Relaxed point defects in AlCsTe2 (I-42d)

Each is one defect in a periodic cell, named by the atoms that it adds and removes. Nearby atoms may have rearranged, and its site needn't be the most stable one. Unless it was free, the lattice is the bulk crystal's, which may come from another functional.

Te in place of one Cs atom (Al12Cs11Te25, charge +2, atomic moments summing to 0.6 μB), loosely relaxed in r2SCAN+rVV10:
48
Lattice="-8.2344 0 9.1491 -8.2344 0 -9.149 -4.1172 -12.3516 -4.5745" pbc="T T T"
Al -12.371 -12.266 -13.591
Te -10.189 -7.021 -10.317
Al -8.197 -8.245 -9.109
Te -9.416 -10.313 -8.014
Te -9.397 -1.694 -7.383
Cs -12.262 -8.171 -7.012
Al -8.225 -4.068 -6.707
Te -14.242 -11.308 -6.352
Te -6.137 -11.204 -5.765
Te -10.309 -5.286 -5.709
Te -6.206 -2.991 -5.465
Cs -16.218 -8.265 -4.685
Cs -8.212 -8.247 -4.689
Al -12.436 -4.192 -4.705
Al -4.061 -4.184 -4.488
Te -9.592 -0.028 -4.511
Te -19.254 -10.183 -3.667
Te -11.368 -10.199 -3.75
Te -5.269 -6.264 -3.352
Te -13.509 -6.077 -3.273
Te -11.332 -2.142 -3.303
Cs -8.512 -12.13 -2.5
Cs -16.442 -4.091 -2.351
Al -3.891 -8.269 -2.343
Al -12.34 -8.236 -2.321
Cs -8.193 -4.091 -2.265
Al -12.596 -0.005 -2.258
Al -4.118 -0.017 -2.293
Te -10.154 -7.149 -1.317
Te -6.014 -9.5 -1.169
Te -14.382 -9.383 -1.144
Te -6.112 -1.242 -1.124
Te -14.428 -1.266 -0.905
Al -8.209 -0.084 -0.163
Al -8.184 -8.293 -0.013
Cs -3.942 -4.055 0.078
Cs -12.281 -4.282 0.15
Te -9.484 -10.344 1.031
Te -7.023 -6.192 1.087
Te -15.346 -6.073 1.149
Te -9.482 -1.985 1.121
Cs -12.386 -8.197 2.249
Al -8.264 -4.108 2.199
Cs -12.542 -0.027 2.549
Te -6.166 -2.92 3.287
Te -10.241 -5.325 3.452
Cs -8.322 -0.056 4.519
Te -11.151 -2.115 5.805

Te in place of one Cs atom (Al12Cs11Te25, charge -2, atomic moments summing to 0.6 μB), loosely relaxed in r2SCAN+rVV10:
48
Lattice="-8.2344 0 9.1491 -8.2344 0 -9.149 -4.1172 -12.3516 -4.5745" pbc="T T T"
Te -10.217 -7.142 -10.348
Te -9.434 -2.108 -8.191
Te -9.316 -10.283 -7.966
Al -16.518 -12.292 -6.862
Cs -12.539 -8.672 -6.921
Al -8.314 -4.105 -6.894
Te -6.056 -11.155 -5.916
Te -10.372 -5.331 -5.783
Te -6.316 -2.911 -5.69
Te -14.986 -11.15 -5.126
Al -12.541 -12.295 -4.939
Cs -8.223 -8.272 -4.656
Al -4.208 -4.102 -4.669
Cs -16.515 -7.965 -4.55
Al -12.362 -4.057 -4.593
Te -19.349 -10.264 -3.66
Te -11.236 -10.337 -3.594
Te -5.266 -6.198 -3.456
Te -11.168 -1.986 -3.48
Te -13.509 -6.096 -3.383
Te -8.07 -0.198 -2.883
Al -4.048 -8.293 -2.378
Al -12.29 -8.234 -2.423
Cs -16.558 -4.143 -2.378
Cs -8.099 -3.891 -2.26
Al -4.064 -0.06 -2.228
Cs -8.047 -12.341 -2.139
Cs -16.705 -12.333 -1.987
Te -14.523 -1.209 -1.397
Te -10.192 -7.019 -1.342
Te -14.33 -9.37 -1.189
Te -6.072 -9.443 -1.169
Te -5.72 -1.176 -0.606
Al -8.181 -8.23 -0.139
Cs -12.351 -4.034 -0.102
Al -16.376 -8.257 0.026
Cs -4.073 -4.343 0.009
Te -9.4 -10.283 0.966
Te -15.279 -6.13 1.13
Te -9.412 -2.001 1.052
Te -7.068 -6.225 1.166
Cs -12.302 -8.223 2.136
Al -8.255 -4.074 2.154
Te -10.391 -5.211 3.246
Te -6.186 -2.942 3.341
Cs -8.243 -0.015 4.378
Te -11.191 -2.073 5.599
Al -8.224 -0.017 9.044

Te in place of one Cs atom (Al12Cs11Te25, charge -4, atomic moments summing to 0.4 μB), loosely relaxed in r2SCAN+rVV10:
48
Lattice="-8.2344 0 9.1491 -8.2344 0 -9.149 -4.1172 -12.3516 -4.5745" pbc="T T T"
Te -10.139 -6.931 -10.84
Te -9.451 -2.042 -8.218
Te -9.252 -9.931 -8.031
Al -8.317 -4.028 -6.983
Al -16.457 -12.291 -6.782
Cs -12.469 -8.682 -6.84
Te -6.178 -11.334 -6.008
Te -10.351 -5.297 -5.82
Te -6.274 -2.95 -5.796
Te -14.794 -11.285 -5.121
Cs -8.24 -8.378 -4.75
Cs -16.45 -8.062 -4.743
Al -12.345 -4.073 -4.567
Te -19.323 -10.252 -3.598
Te -5.393 -6.286 -3.645
Te -11.152 -10.413 -3.491
Te -13.475 -6.151 -3.434
Te -11.141 -2.059 -3.375
Te -3.284 -2.21 -3.317
Te -7.773 -0.167 -2.95
Al -4.048 -8.223 -2.482
Al -12.233 -8.269 -2.443
Cs -16.529 -3.953 -2.432
Al -5.083 -0.285 -2.278
Cs -7.959 -3.859 -2.229
Cs -7.914 -12.33 -1.94
Cs -16.676 -12.241 -1.874
Te -10.127 -7.006 -1.371
Te -14.47 -1.128 -1.271
Te -14.335 -9.253 -1.231
Te -5.977 -9.352 -1.091
Al -8.101 -0.191 -0.352
Al -16.464 -8.017 -0.172
Al -8.144 -8.203 -0.112
Cs -3.94 -4.437 -0.066
Cs -12.31 -4.048 -0.132
Te -5.716 -1.433 0.009
Te -15.284 -5.957 0.928
Te -9.374 -10.245 1.052
Te -7.015 -6.162 1.15
Te -9.466 -2.017 1.125
Cs -12.469 -8.281 2.151
Al -8.27 -4.074 2.207
Te -10.402 -5.327 3.19
Te -6.266 -2.959 3.553
Al -12.416 -12.231 4.407
Al -12.437 -4.175 4.446
Cs -8.409 -0.013 4.517

Te in place of one Al atom (Al11Cs12Te25, charge +3), relaxed in r2SCAN+rVV10:
48
Lattice="-8.2344 0 9.1491 -8.2344 0 -9.149 -4.1172 -12.3516 -4.5745" pbc="T T T"
Te -11.088 -10.058 -12.288
Te -10.151 -7.427 -10.651
Te -9.514 -2.258 -7.708
Te -9.19 -10.209 -7.578
Al -16.353 -12.046 -6.921
Cs -12.275 -8.131 -6.92
Al -7.984 -4.196 -6.819
Te -10.428 -4.897 -6.003
Te -6.465 -11.049 -5.879
Te -14.254 -11.092 -5.792
Te -6.076 -2.912 -5.681
Cs -16.401 -8.257 -4.795
Te -4.138 -12.34 -4.574
Al -12.519 -4.07 -4.57
Cs -8.422 -7.949 -4.487
Cs -8.207 -0.008 -4.41
Te -13.492 -6.27 -3.598
Te -11.135 -10.31 -3.435
Te -5.361 -6.105 -3.444
Te -11.519 -2.217 -2.956
Cs -16.452 -12.34 -2.381
Cs -8.264 -12.327 -2.337
Al -12.338 -8.262 -2.331
Cs -16.394 -4.223 -2.336
Al -4.199 -0.284 -2.293
Al -4.407 -8.155 -2.227
Cs -8.34 -4.087 -2.247
Te -14.107 -1.293 -1.394
Te -14.384 -9.466 -1.208
Te -10.351 -7.002 -1.194
Te -6.213 -1.301 -1.078
Te -6.271 -9.435 -1.044
Cs -4.054 -4.266 -0.246
Cs -12.342 -12.344 -0.005
Al -16.395 -8.375 -0.012
Al -8.308 -8.123 -0.013
Al -8.211 -0.012 0.055
Cs -12.33 -4.231 0.247
Te -9.482 -10.197 1.104
Te -15.307 -6.237 1.054
Te -7.052 -6.115 1.079
Te -9.437 -2.034 1.157
Cs -12.394 -8.234 2.35
Al -8.247 -4.099 2.251
Te -6.209 -2.874 3.349
Te -10.252 -5.347 3.418
Al -12.26 -4.157 4.554
Te -11.076 -2.131 5.707

Te in place of one Al atom (Al11Cs12Te25, charge +1), relaxed in r2SCAN+rVV10:
48
Lattice="-8.2344 0 9.1491 -8.2344 0 -9.149 -4.1172 -12.3516 -4.5745" pbc="T T T"
Te -10.22 -7.21 -10.687
Te -9.513 -10.273 -8.089
Te -9.398 -2.141 -8.031
Cs -12.344 -8.195 -6.884
Al -8.009 -4.126 -6.946
Al -8.344 -12.251 -6.787
Te -10.431 -4.949 -6.238
Te -14.281 -11.185 -5.822
Te -6.089 -2.912 -5.709
Te -6.728 -10.892 -5.293
Cs -16.345 -8.286 -4.684
Cs -8.585 -7.85 -4.635
Al -12.351 -4.067 -4.617
Cs -8.226 -0.044 -4.608
Al -4.048 -4.051 -4.492
Te -13.403 -6.212 -3.526
Te -5.403 -6.116 -3.483
Te -11.087 -2.098 -3.477
Te -11.126 -10.354 -3.421
Te -19.442 -10.161 -3.406
Al -12.316 -8.294 -2.323
Al -4.353 -8.172 -2.296
Cs -16.294 -4.069 -2.299
Cs -16.431 -12.3 -2.182
Al -12.231 -0.087 -2.224
Cs -8.3 -4.122 -2.129
Te -14.394 -9.399 -1.162
Te -6.238 -1.213 -1.199
Te -10.275 -7.167 -1.13
Te -6.202 -9.45 -1.021
Te -13.908 -1.377 -0.734
Cs -4.194 -4.184 -0.228
Cs -12.354 -12.341 -0.081
Al -16.516 -8.288 -0.088
Al -8.224 -0.034 0.008
Al -8.284 -8.315 0.107
Cs -12.179 -4.369 0.216
Te -15.29 -6.229 1.031
Te -7.113 -6.198 1.183
Te -9.443 -2.042 1.21
Te -9.431 -10.401 1.277
Cs -12.436 -8.305 2.349
Al -8.272 -4.124 2.331
Cs -4.136 -0.033 2.424
Te -6.202 -2.948 3.428
Te -10.264 -5.313 3.575
Te -12.355 -12.294 4.147
Te -11.157 -1.959 5.845

Te in place of one Al atom (Al11Cs12Te25, charge +2, atomic moments summing to 0.6 μB), loosely relaxed in r2SCAN+rVV10:
48
Lattice="-8.2344 0 9.1491 -8.2344 0 -9.149 -4.1172 -12.3516 -4.5745" pbc="T T T"
Te -11.129 -10.071 -12.355
Te -10.171 -7.285 -10.684
Te -9.459 -10.273 -7.922
Te -9.482 -2.273 -7.766
Al -16.353 -12.256 -6.888
Cs -12.359 -8.177 -6.862
Al -7.982 -4.231 -6.851
Te -10.439 -4.979 -6.123
Te -14.299 -11.141 -5.772
Te -6.539 -10.95 -5.708
Te -6.083 -2.931 -5.704
Cs -16.355 -8.255 -4.747
Cs -8.491 -7.96 -4.609
Al -12.412 -4.054 -4.57
Cs -8.245 -0.062 -4.467
Te -13.443 -6.221 -3.536
Te -5.392 -6.123 -3.487
Te -11.147 -10.321 -3.42
Te -11.194 -2.136 -3.266
Cs -16.462 -12.335 -2.333
Cs -8.243 -12.337 -2.285
Al -12.339 -8.273 -2.31
Cs -16.387 -4.157 -2.332
Al -4.237 -0.08 -2.296
Al -4.377 -8.133 -2.23
Cs -8.273 -4.125 -2.141
Te -14.411 -9.458 -1.212
Te -10.311 -7.062 -1.172
Te -14.112 -1.335 -1.169
Te -6.21 -1.24 -1.094
Te -6.226 -9.425 -1.011
Cs -4.125 -4.231 -0.243
Al -16.468 -8.355 -0.061
Cs -12.357 -12.335 0.017
Al -8.293 -8.193 0.043
Al -8.228 -0.016 0.046
Cs -12.259 -4.231 0.142
Te -15.273 -6.274 1.038
Te -7.074 -6.141 1.14
Te -9.429 -10.284 1.184
Te -9.425 -2.028 1.218
Cs -12.349 -8.233 2.344
Al -8.233 -4.093 2.315
Te -6.181 -2.883 3.412
Te -10.251 -5.316 3.483
Te -12.369 -12.322 4.492
Al -12.271 -4.11 4.6
Te -11.134 -2.05 5.776

Cs in place of one Te atom (Al12Cs13Te23, charge +1), relaxed in r2SCAN+rVV10:
48
Lattice="-8.2344 0 9.1491 -8.2344 0 -9.149 -4.1172 -12.3516 -4.5745" pbc="T T T"
Cs -11.185 -11.044 -11.646
Te -10.251 -7.226 -10.494
Te -9.385 -10.307 -8.11
Te -9.604 -2.16 -7.933
Cs -12.284 -8.231 -6.928
Al -16.493 -12.317 -6.837
Al -8.241 -12.275 -6.833
Al -8.207 -4.118 -6.786
Te -6.079 -11.085 -5.766
Te -6.209 -2.65 -5.846
Te -14.46 -11.197 -5.563
Te -10.231 -5.261 -5.559
Cs -16.642 -8.245 -4.607
Al -12.407 -4.17 -4.565
Al -4.199 -3.864 -4.575
Cs -8.087 -8.166 -4.534
Cs -8.443 -0.09 -3.993
Te -11.117 -10.266 -3.479
Te -13.551 -6.253 -3.483
Te -11.329 -2.106 -3.314
Al -4.142 -7.953 -3.184
Te -5.461 -5.646 -3.233
Al -12.298 -8.233 -2.31
Cs -16.423 -4.248 -2.295
Cs -8.216 -12.286 -2.185
Cs -8.401 -3.997 -2.102
Te -6.027 -9.285 -1.326
Te -10.213 -7.107 -1.191
Te -14.331 -9.345 -1.074
Te -6.072 -1.176 -1.026
Te -14.431 -1.067 -0.884
Cs -12.218 -12.329 -0.132
Al -8.121 -8.316 -0.094
Al -16.458 -8.152 -0.066
Cs -12.363 -4.165 -0.004
Cs -4.107 -4.362 0.058
Al -8.18 -0.012 0.073
Te -9.352 -2.105 1.145
Te -9.39 -10.291 1.155
Te -7.104 -6.283 1.248
Te -15.281 -6.154 1.225
Cs -12.282 -8.137 2.106
Al -8.26 -4.194 2.325
Cs -11.936 -0.041 2.464
Te -6.159 -2.991 3.366
Te -10.415 -5.187 3.466
Te -11.078 -1.942 5.802
Al -8.706 -0.686 8.528

Cs in place of one Te atom (Al12Cs13Te23, charge +3), relaxed in r2SCAN+rVV10:
48
Lattice="-8.2344 0 9.1491 -8.2344 0 -9.149 -4.1172 -12.3516 -4.5745" pbc="T T T"
Cs -11.395 -10.632 -12.366
Te -10.375 -7.21 -10.62
Al -8.305 -8.159 -9.153
Te -9.492 -10.31 -8.219
Te -9.373 -1.904 -7.779
Al -8.28 -12.149 -6.823
Al -8.148 -4.073 -6.829
Cs -12.267 -8.306 -6.686
Te -5.943 -2.853 -5.825
Te -14.488 -11.297 -5.713
Te -6.126 -11.046 -5.74
Te -10.147 -5.271 -5.646
Cs -16.38 -8.247 -4.625
Al -12.288 -4.17 -4.603
Cs -8.214 -8.226 -4.516
Cs -8.274 -0.23 -4.255
Te -11.19 -10.317 -3.454
Te -13.452 -6.236 -3.516
Te -5.381 -5.929 -3.491
Te -11.254 -2.088 -3.407
Cs -16.324 -4.355 -2.44
Al -12.334 -8.254 -2.299
Al -12.468 -0.064 -2.336
Cs -8.28 -12.317 -2.207
Cs -8.286 -4.017 -2.237
Al -4.727 -7.366 -1.501
Te -10.23 -7.097 -1.203
Te -6.12 -9.469 -1.094
Te -14.465 -9.311 -1.149
Te -14.607 -1.15 -1.094
Te -6.074 -1.14 -1.094
Cs -12.249 -12.302 -0.244
Cs -12.34 -4.093 -0.098
Al -8.282 -8.328 0.018
Al -8.235 -0.041 -0.008
Cs -3.921 -4.03 0.159
Te -6.899 -6.28 0.997
Te -15.341 -6.074 1.021
Te -9.35 -2.139 1.11
Te -9.506 -10.245 1.31
Cs -12.428 -8.004 2.118
Al -8.091 -4.162 2.204
Cs -12.093 -0.005 2.284
Te -10.172 -5.287 3.426
Te -6.082 -3.008 3.37
Al -12.134 -3.991 4.611
Te -10.941 -1.908 6.017
Al -9.004 -0.947 8.146

Cs in place of one Te atom (Al12Cs13Te23, charge -1), loosely relaxed in r2SCAN+rVV10:
48
Lattice="-8.2344 0 9.1491 -8.2344 0 -9.149 -4.1172 -12.3516 -4.5745" pbc="T T T"
Al -12.492 -12.235 -12.968
Te -10.226 -7.159 -10.657
Cs -12.475 -12.326 -9.069
Te -9.357 -10.414 -8.312
Te -9.574 -2.343 -8.261
Te -7.175 -6.269 -7.889
Cs -12.286 -8.292 -7.324
Al -8.453 -4.19 -6.883
Al -8.198 -12.301 -6.848
Te -6.378 -2.91 -5.803
Te -14.391 -11.123 -5.658
Te -10.471 -5.379 -5.657
Te -6.213 -11.199 -5.577
Cs -16.053 -7.616 -4.897
Al -12.3 -12.316 -4.598
Al -4.326 -4.048 -4.559
Cs -8.206 -8.196 -4.525
Al -12.467 -4.095 -4.54
Te -11.291 -1.954 -3.56
Cs -17.829 -10.276 -3.485
Te -11.115 -10.303 -3.401
Te -5.452 -5.938 -3.239
Te -13.465 -6.024 -3.082
Al -4.258 -8.392 -3.016
Cs -8.441 -4.056 -2.377
Al -12.313 -8.262 -2.262
Cs -16.458 -4.04 -2.209
Al -12.376 -0.024 -2.136
Te -6.251 -9.417 -1.303
Te -14.405 -9.445 -1.217
Te -6.186 -1.148 -1.229
Te -10.308 -7.096 -1.067
Te -14.364 -1.053 -0.846
Al -16.5 -8.191 -0.159
Cs -4.173 -4.245 -0.116
Al -8.227 -8.311 -0.019
Cs -12.478 -4.13 0.1
Cs -12.267 -12.287 0.428
Te -9.352 -2.149 0.881
Te -7.106 -6.115 0.985
Te -9.374 -10.136 1.508
Cs -12.506 -8.241 2.246
Al -8.343 -4.146 2.223
Cs -4.109 -0.135 2.211
Cs -11.949 -0.491 2.606
Te -10.501 -5.223 3.327
Te -6.348 -2.972 3.487
Te -11.202 -2.132 5.827

Cs in place of one Te atom (Al12Cs13Te23, charge +2, atomic moments summing to 0.4 μB), loosely relaxed in r2SCAN+rVV10:
48
Lattice="-8.2344 0 9.1491 -8.2344 0 -9.149 -4.1172 -12.3516 -4.5745" pbc="T T T"
Cs -11.498 -10.526 -12.477
Te -10.18 -7.369 -10.841
Te -9.456 -10.292 -8.223
Te -9.409 -1.942 -7.796
Al -8.285 -12.158 -6.836
Al -8.148 -4.08 -6.816
Cs -12.299 -8.274 -6.724
Te -6.125 -11.049 -5.766
Te -5.994 -2.824 -5.762
Te -14.501 -11.272 -5.712
Te -10.167 -5.271 -5.641
Cs -16.308 -8.196 -4.744
Al -12.308 -4.162 -4.599
Cs -8.223 -8.217 -4.536
Cs -8.309 -0.131 -4.283
Te -11.179 -10.313 -3.486
Te -13.438 -6.241 -3.498
Te -5.278 -6.102 -3.514
Te -11.241 -2.108 -3.375
Cs -16.34 -4.358 -2.417
Cs -16.253 -12.326 -2.289
Al -12.298 -8.258 -2.292
Cs -8.187 -4.08 -2.258
Al -12.475 -0.07 -2.329
Cs -8.297 -12.313 -2.198
Te -6.151 -9.427 -1.16
Al -4.639 -7.249 -1.24
Te -10.218 -7.087 -1.193
Te -14.367 -9.352 -1.104
Te -14.612 -1.158 -1.068
Te -6.087 -1.144 -1.102
Cs -12.259 -12.33 -0.251
Al -16.493 -8.154 -0.105
Cs -12.328 -4.107 -0.062
Al -8.252 -8.321 0.026
Al -8.242 -0.032 -0.024
Cs -3.959 -4.08 0.16
Te -7.008 -6.24 1.102
Te -15.33 -6.096 1.065
Te -9.366 -2.107 1.114
Te -9.512 -10.264 1.29
Cs -12.384 -8.005 2.113
Al -8.165 -4.15 2.25
Te -6.107 -2.994 3.378
Te -10.231 -5.238 3.461
Al -12.23 -4.04 4.671
Te -10.958 -1.927 6.037
Al -9.015 -0.954 8.151

Al in place of one Te atom (Al13Cs12Te23, charge +1), relaxed in r2SCAN+rVV10:
48
Lattice="-8.2344 0 9.1491 -8.2344 0 -9.149 -4.1172 -12.3516 -4.5745" pbc="T T T"
Te -10.165 -7.021 -10.433
Al -8.139 -0.28 -8.833
Te -9.533 -2.336 -8.137
Te -9.403 -10.24 -8.026
Al -8.248 -12.259 -6.842
Cs -12.299 -8.195 -6.837
Al -8.273 -4.193 -6.817
Te -6.214 -2.839 -5.864
Te -14.34 -11.159 -5.718
Te -5.952 -11.22 -5.678
Te -10.25 -5.348 -5.541
Cs -8.127 -8.263 -4.602
Al -12.391 -4.186 -4.56
Cs -16.605 -8.33 -4.547
Cs -8.27 -0.067 -4.411
Te -11.106 -10.312 -3.418
Al -4.486 -10.283 -3.423
Te -13.586 -6.229 -3.411
Te -5.376 -5.885 -3.403
Te -11.233 -2.094 -3.424
Al -3.997 -7.924 -2.599
Cs -16.438 -4.004 -2.361
Cs -16.562 -12.215 -2.349
Al -12.338 -8.271 -2.32
Cs -8.31 -4.025 -2.179
Al -12.281 -0.014 -2.231
Te -5.968 -9.318 -1.206
Te -10.242 -7.099 -1.236
Te -14.354 -9.461 -1.122
Te -6.101 -1.158 -1.089
Te -14.31 -1.162 -1.013
Al -8.266 -8.303 -0.034
Al -16.403 -8.229 -0.041
Cs -4.224 -4.266 -0.025
Cs -12.331 -4.181 0.008
Al -8.189 -0.007 0.038
Te -9.368 -10.338 1.171
Te -7.109 -6.309 1.221
Te -15.289 -6.21 1.183
Te -9.419 -2.043 1.169
Cs -12.303 -8.161 2.161
Al -8.272 -4.154 2.271
Cs -4.016 -0.03 2.356
Te -6.132 -3.017 3.304
Te -10.339 -5.23 3.489
Al -12.394 -3.917 4.524
Cs -8.113 -0.044 4.543
Te -11.157 -1.884 5.657

Al in place of one Te atom (Al13Cs12Te23, charge +3), relaxed in r2SCAN+rVV10:
48
Lattice="-8.2344 0 9.1491 -8.2344 0 -9.149 -4.1172 -12.3516 -4.5745" pbc="T T T"
Te -10.112 -7.119 -10.437
Te -9.375 -10.244 -7.9
Te -9.388 -1.953 -7.727
Al -16.347 -12.313 -6.922
Cs -12.311 -8.192 -6.761
Al -8.159 -4.127 -6.779
Te -6.055 -11.154 -5.674
Te -14.349 -11.149 -5.74
Te -10.247 -5.262 -5.703
Te -6.09 -2.888 -5.739
Cs -16.546 -8.34 -4.592
Cs -8.298 -8.196 -4.628
Al -12.359 -4.163 -4.584
Cs -8.18 -0.088 -4.286
Te -5.289 -6.121 -3.587
Te -13.547 -6.239 -3.5
Te -11.166 -10.313 -3.435
Al -4.794 -10.314 -3.423
Te -11.196 -2.11 -3.402
Cs -16.348 -4.071 -2.388
Cs -16.498 -12.261 -2.322
Al -12.374 -8.268 -2.343
Al -4.089 -7.902 -2.225
Cs -8.2 -4.095 -2.248
Al -4.225 -0.031 -2.249
Te -10.289 -7.027 -1.316
Te -6.07 -9.406 -1.227
Te -14.36 -9.46 -1.104
Te -14.254 -1.125 -1.07
Te -6.131 -1.235 -1.001
Al -16.419 -0.295 -0.082
Al -16.362 -8.277 0.047
Al -8.381 -8.183 -0.029
Cs -3.967 -4.15 0.038
Cs -12.284 -4.144 -0.001
Al -8.232 -0.02 0.038
Te -15.298 -6.096 1.04
Te -9.385 -10.314 1.085
Te -7.026 -6.253 1.07
Te -9.412 -2.068 1.163
Cs -12.312 -8.093 2.05
Al -8.204 -4.154 2.222
Cs -4.214 -0.023 2.389
Te -6.11 -3.02 3.304
Te -10.227 -5.277 3.467
Cs -8.145 -0.077 4.44
Al -12.244 -4.001 4.548
Te -11.095 -1.974 5.803

Al in place of one Te atom (Al13Cs12Te23, charge -1), relaxed in r2SCAN+rVV10:
48
Lattice="-8.2344 0 9.1491 -8.2344 0 -9.149 -4.1172 -12.3516 -4.5745" pbc="T T T"
Al -12.34 -12.321 -13.588
Al -11.783 -10.526 -11.826
Te -10.113 -6.837 -10.334
Te -9.448 -2.257 -8.298
Te -9.446 -10.207 -8.039
Al -8.284 -12.275 -6.912
Cs -12.358 -8.213 -6.88
Al -8.305 -4.149 -6.93
Te -6.268 -2.878 -5.851
Te -6.196 -11.232 -5.75
Te -14.409 -11.178 -5.684
Te -10.307 -5.337 -5.673
Al -12.418 -4.173 -4.626
Al -4.235 -4.02 -4.634
Cs -16.671 -8.348 -4.488
Cs -8.116 -8.233 -4.503
Cs -8.248 -0.116 -4.231
Te -13.607 -6.215 -3.454
Te -11.231 -2.108 -3.483
Te -11.146 -10.319 -3.409
Te -5.327 -5.93 -3.263
Al -3.782 -8.016 -2.638
Cs -16.468 -3.941 -2.471
Cs -16.591 -12.285 -2.302
Cs -8.034 -12.325 -2.29
Al -12.369 -8.255 -2.317
Al -12.32 -0.025 -2.3
Cs -8.339 -4.083 -2.217
Te -14.418 -9.425 -1.158
Te -5.811 -9.353 -1.163
Te -10.308 -7.113 -1.161
Te -6.168 -1.165 -1.11
Te -14.354 -1.107 -1.09
Al -8.138 -8.33 -0.186
Cs -12.316 -12.345 0.029
Al -16.439 -8.171 -0.008
Cs -12.41 -4.175 -0.018
Cs -4.211 -4.168 0.003
Al -8.234 -0.016 0.038
Te -9.329 -10.319 1.082
Te -7.124 -6.255 1.147
Te -9.464 -2.059 1.165
Te -15.235 -6.255 1.316
Cs -12.32 -8.341 2.31
Al -8.303 -4.171 2.251
Te -6.187 -2.964 3.302
Te -10.387 -5.282 3.418
Te -11.257 -1.952 5.571

Al in place of one Te atom (Al13Cs12Te23, charge -3), loosely relaxed in r2SCAN+rVV10:
48
Lattice="-8.2344 0 9.1491 -8.2344 0 -9.149 -4.1172 -12.3516 -4.5745" pbc="T T T"
Al -12.157 -12.233 -13.441
Te -10.189 -6.856 -10.345
Cs -12.351 -12.282 -9.244
Te -9.423 -2.256 -8.238
Te -9.461 -10.198 -8.034
Cs -12.43 -8.195 -7.041
Al -8.328 -4.189 -6.923
Al -8.287 -12.224 -6.838
Te -14.424 -11.164 -5.761
Te -6.278 -2.926 -5.826
Te -6.176 -11.273 -5.644
Te -10.321 -5.378 -5.64
Al -12.387 -12.333 -4.605
Cs -16.517 -8.189 -4.615
Al -12.372 -4.12 -4.578
Al -4.262 -4.041 -4.562
Cs -8.108 -8.274 -4.498
Te -11.158 -2.053 -3.506
Te -11.188 -10.29 -3.435
Te -13.576 -6.141 -3.398
Al -19.123 -10.323 -3.283
Te -5.302 -6 -3.244
Al -3.856 -8.273 -2.566
Cs -16.513 -3.985 -2.413
Cs -8.086 -12.32 -2.319
Al -12.406 -8.24 -2.28
Cs -8.355 -4.168 -2.226
Al -12.389 -0.086 -2.226
Te -6.09 -9.296 -1.267
Te -6.291 -1.146 -1.266
Te -14.464 -9.42 -1.179
Te -14.338 -1.311 -1.07
Te -10.421 -7.116 -1.03
Al -8.259 -8.392 -0.085
Al -16.504 -8.162 -0.051
Cs -4.247 -4.107 -0.023
Cs -12.398 -4.196 0.101
Te -7.184 -6.197 1.117
Te -9.442 -10.398 1.186
Te -9.417 -2.048 1.159
Te -15.259 -6.303 1.331
Al -8.271 -4.134 2.292
Cs -12.349 -0.064 2.323
Cs -12.32 -8.349 2.479
Te -6.163 -2.913 3.361
Te -10.376 -5.219 3.454
Cs -8.29 -0.004 4.702
Te -11.296 -1.983 5.687

Al in place of one Te atom (Al13Cs12Te23, charge +2, atomic moments summing to 0.4 μB), relaxed in r2SCAN+rVV10:
48
Lattice="-8.2344 0 9.1491 -8.2344 0 -9.149 -4.1172 -12.3516 -4.5745" pbc="T T T"
Te -10.123 -7.071 -10.462
Al -8.162 -0.273 -9
Te -9.398 -10.252 -7.988
Te -9.491 -2.194 -7.953
Al -16.377 -12.335 -6.849
Al -8.296 -12.316 -6.846
Cs -12.299 -8.185 -6.792
Al -8.22 -4.182 -6.799
Te -6.151 -2.859 -5.84
Te -14.333 -11.153 -5.742
Te -5.99 -11.18 -5.677
Te -10.241 -5.312 -5.584
Cs -16.529 -8.306 -4.594
Cs -8.199 -8.236 -4.629
Al -12.377 -4.172 -4.567
Cs -8.246 -0.102 -4.373
Al -4.65 -10.262 -3.456
Te -5.349 -5.96 -3.479
Te -11.126 -10.313 -3.439
Te -13.566 -6.222 -3.434
Te -11.223 -2.103 -3.397
Al -4.031 -7.909 -2.455
Cs -16.478 -12.264 -2.309
Al -12.344 -8.269 -2.343
Cs -16.39 -4.01 -2.316
Cs -8.273 -4.053 -2.195
Te -10.251 -7.072 -1.285
Te -5.997 -9.36 -1.23
Te -14.336 -9.454 -1.11
Te -6.113 -1.189 -1.054
Te -14.265 -1.126 -0.985
Al -16.38 -8.264 -0.014
Al -8.303 -8.248 -0.046
Cs -12.305 -4.179 0.007
Cs -4.112 -4.227 -0.037
Al -8.209 -0.013 0.032
Te -9.363 -10.324 1.122
Te -7.065 -6.28 1.146
Te -15.285 -6.174 1.117
Te -9.407 -2.059 1.162
Cs -12.29 -8.113 2.091
Al -8.238 -4.157 2.251
Cs -4.111 -0.022 2.383
Te -6.117 -3.026 3.298
Te -10.279 -5.236 3.501
Al -12.328 -3.938 4.529
Cs -8.111 -0.065 4.477
Te -11.115 -1.919 5.72
